Relaxed structures from a DFT study of gaseous BH(NMe2); name: (dimethylamido)hydridoboron

They can include metastable forms and fragments. An ion may have rearranged or come apart. Learned potentials proposed many of the starting structures.

The neutral form of BH(NMe2) (1 B, 2 C, 7 H and 1 N atoms, doublet), relaxed in ωB97X-D3(BJ):
11
pbc="F F F"
B 0.634 1.592 0.418
H 0.601 2.509 -0.354
C -0.453 -0.053 -1.113
N 0.158 0.327 0.157
C 0.214 -0.766 1.118
H 0.111 -0.867 -1.582
H -1.482 -0.397 -0.956
H -0.466 0.803 -1.786
H 0.798 -1.601 0.716
H -0.795 -1.131 1.342
H 0.679 -0.417 2.039

The cation of BH(NMe2) (1 B, 2 C, 7 H and 1 N atoms, charge +1, singlet), relaxed in ωB97X-D3(BJ):
11
pbc="F F F"
B 0.477 1.556 0.2
H 0.817 2.67 0.34
C -0.42 -0.186 -1.259
N 0.098 0.316 0.043
C 0.156 -0.677 1.149
H 0.23 -0.995 -1.594
H -1.436 -0.548 -1.104
H -0.423 0.613 -2.001
H 0.811 -1.491 0.841
H -0.854 -1.044 1.33
H 0.546 -0.214 2.055

The anion of BH(NMe2) (1 B, 2 C, 7 H and 1 N atoms, charge -1, singlet), relaxed in ωB97X-D3(BJ):
11
pbc="F F F"
B -1.702 0.478 -0.586
H -2.406 0.328 0.429
C 0.754 0.169 -1.114
N -0.366 0.122 -0.198
C 0.055 -0.321 1.119
H 1.224 -0.823 -1.23
H 0.389 0.508 -2.081
H 1.538 0.861 -0.759
H -0.809 -0.344 1.782
H 0.817 0.35 1.552
H 0.505 -1.328 1.087
